Relaxed crystal structures

Pb2SbF7 (Fmm2), relaxed in r2SCAN:
{"group": "Fmm2", "cell": {"a": 6.067, "b": 17.543, "c": 6.134}, "sites": [["Sb", "4a", 0, 0, 0.155], ["Pb", "8c", 0, 0.1685, 0.5306], ["F", "8b", 0.25, 0.25, 0.2899], ["F", "16e", 0.2213, 0.0898, 0.239], ["F", "4a", 0, 0, 0.4743]]}

Pb2SbF7 (Cmc21), relaxed in r2SCAN:
{"group": "Cmc2_1", "cell": {"a": 17.798, "b": 6.203, "c": 5.836}, "sites": [["Pb", "8b", 0.1692, 0.2303, 0], ["Sb", "4a", 0, 0.2778, 0.3966], ["F", "4a", 0, 0.1701, 0.0788], ["F", "8b", 0.0738, 0.4981, 0.26], ["F", "8b", 0.1143, 0.1113, 0.3674], ["F", "8b", 0.2478, 0.4903, 0.2173]]}

PbSbF7 (P-1), relaxed in r2SCAN:
{"group": "P-1", "cell": {"a": 4.735, "b": 7.398, "c": 7.704, "alpha": 106.06, "beta": 102.04, "gamma": 90.36}, "sites": [["Pb", "2i", 0.3299, 0.1458, 0.198], ["Sb", "2i", 0.8528, 0.6849, 0.2834], ["F", "2i", 0.779, 0.0662, 0.0885], ["F", "2i", 0.5524, 0.5542, 0.3361], ["F", "2i", 0.1514, 0.8175, 0.2284], ["F", "2i", 0.6212, 0.6871, 0.0494], ["F", "2i", 0.0813, 0.7, 0.5206], ["F", "2i", 0.7057, 0.9173, 0.393], ["F", "2i", 0.9888, 0.4509, 0.1736]]}

BaSbF7 (P-1), relaxed in r2SCAN:
{"group": "P-1", "cell": {"a": 4.814, "b": 7.636, "c": 7.824, "alpha": 107.25, "beta": 102.83, "gamma": 90.28}, "sites": [["Ba", "2i", 0.3359, 0.1559, 0.2196], ["Sb", "2i", 0.8541, 0.6822, 0.2834], ["F", "2i", 0.7892, 0.0657, 0.1056], ["F", "2i", 0.5667, 0.5553, 0.3433], ["F", "2i", 0.1483, 0.8103, 0.2346], ["F", "2i", 0.6142, 0.6814, 0.0569], ["F", "2i", 0.0893, 0.6973, 0.5184], ["F", "2i", 0.7111, 0.9053, 0.4062], ["F", "2i", 0.9892, 0.4537, 0.1757]]}

SrSbF7 (P-1), relaxed in r2SCAN:
{"group": "P-1", "cell": {"a": 4.717, "b": 7.364, "c": 8.075, "alpha": 104.01, "beta": 83.93, "gamma": 98.66}, "sites": [["Sr", "2i", 0.2575, 0.1767, 0.1538], ["Sb", "2i", 0.8294, 0.6827, 0.3203], ["F", "2i", 0.7546, 0.1005, 0.0808], ["F", "2i", 0.5946, 0.4492, 0.3207], ["F", "2i", 0.0733, 0.9086, 0.3029], ["F", "2i", 0.6928, 0.6818, 0.1063], ["F", "2i", -0.0385, 0.6928, 0.5369], ["F", "2i", 0.536, 0.8173, 0.4383], ["F", "2i", 1.1193, 0.5372, 0.2053]]}

Tl2SbF7 (P-1), relaxed in r2SCAN:
{"group": "P-1", "cell": {"a": 6.663, "b": 8.169, "c": 8.268, "alpha": 113.04, "beta": 87.5, "gamma": 65.13}, "sites": [["Tl", "2i", 0.8373, 0.2536, 0.1998], ["Tl", "2i", 0.5083, 0.9677, 0.2259], ["Sb", "2i", 0.8358, 0.379, 0.722], ["F", "2i", 0.2491, 0.0321, 0.0252], ["F", "2i", 0.9084, 0.1966, 0.8253], ["F", "2i", 0.7602, 0.5665, 0.6242], ["F", "2i", 0.0674, 0.4405, 0.8066], ["F", "2i", 0.6083, 0.313, 0.6346], ["F", "2i", 0.6159, 0.5913, 0.9411], ["F", "2i", 0.0522, 0.171, 0.5004]]}

SnSbF7 (P-1), relaxed in r2SCAN:
{"group": "P-1", "cell": {"a": 4.964, "b": 7.436, "c": 7.599, "alpha": 105.01, "beta": 104.61, "gamma": 90.06}, "sites": [["Sn", "2i", 0.4117, 0.1444, 0.198], ["Sb", "2i", 0.8602, 0.6879, 0.2808], ["F", "2i", 0.7491, 0.0628, 0.0715], ["F", "2i", 0.5699, 0.563, 0.3317], ["F", "2i", 0.1412, 0.8212, 0.2285], ["F", "2i", 0.6256, 0.6867, 0.0351], ["F", "2i", 0.086, 0.7077, 0.5273], ["F", "2i", 0.7072, 0.9188, 0.373], ["F", "2i", 0.9872, 0.4569, 0.1775]]}

PbSbF7 (P21), relaxed in r2SCAN:
{"group": "P2_1", "cell": {"a": 7.44, "b": 4.72, "c": 8.01, "beta": 100.2}, "sites": [["Pb", "2a", 0.1804, 0.25, 0.1367], ["Sb", "2a", 0.6775, 0.9853, 0.2887], ["F", "2a", 0.0818, 0.7834, 0.0638], ["F", "2a", 0.9155, 1.1453, 0.2942], ["F", "2a", 0.5958, 1.3114, 0.3855], ["F", "2a", 0.599, 1.1378, 0.0688], ["F", "2a", 0.4395, 0.8296, 0.272], ["F", "2a", 0.7589, 0.6689, 0.1736], ["F", "2a", 0.7625, 0.8254, 0.5037]]}

PbSbF7 (P21), relaxed in r2SCAN:
{"group": "P2_1", "cell": {"a": 6.831, "b": 5.473, "c": 8.68, "beta": 102.53}, "sites": [["Pb", "2a", 0.1505, 0.25, 0.1669], ["Sb", "2a", 0.6976, 0.7724, 0.279], ["F", "2a", 0.0796, 0.8819, 0.048], ["F", "2a", 0.864, 0.0533, 0.2862], ["F", "2a", 0.5288, 0.4968, 0.2643], ["F", "2a", 0.3482, 0.2821, 0.9461], ["F", "2a", 0.4726, 0.9774, 0.2709], ["F", "2a", 0.9248, 0.5712, 0.2865], ["F", "2a", 0.7449, 0.7677, 0.5013]]}

PbSbF7 (P-1), relaxed in r2SCAN:
{"group": "P-1", "cell": {"a": 4.756, "b": 7.571, "c": 7.997, "alpha": 103.45, "beta": 86.12, "gamma": 97.43}, "sites": [["Pb", "2i", 0.2572, 0.1689, 0.1576], ["Sb", "2i", 0.8356, 0.6852, 0.3168], ["F", "2i", 0.7621, 0.0916, 0.0712], ["F", "2i", 0.6022, 0.4625, 0.3163], ["F", "2i", 0.0729, 0.9048, 0.3007], ["F", "2i", 0.6781, 0.6979, 0.106], ["F", "2i", 0.9918, 0.6888, 0.5295], ["F", "2i", 0.5574, 0.8201, 0.4433], ["F", "2i", 0.1121, 0.5445, 0.1916]]}

PbSbF7 (P21/c), relaxed in r2SCAN:
{"group": "P2_1/c", "cell": {"a": 4.804, "b": 7.218, "c": 15.974, "beta": 91.86}, "sites": [["Pb", "4e", 0.2593, 0.0914, 0.0875], ["Sb", "4e", 0.768, 0.6077, 0.1355], ["F", "4e", 0.7605, 0.0485, 0.0411], ["F", "4e", 0.462, 0.4526, 0.1553], ["F", "4e", 0.0841, 0.7547, 0.1114], ["F", "4e", 0.6203, 0.6698, 0.0266], ["F", "4e", 0.9191, 0.5566, 0.244], ["F", "4e", 0.5895, 0.8192, 0.1784], ["F", "4e", 0.9459, 0.3989, 0.0894]]}
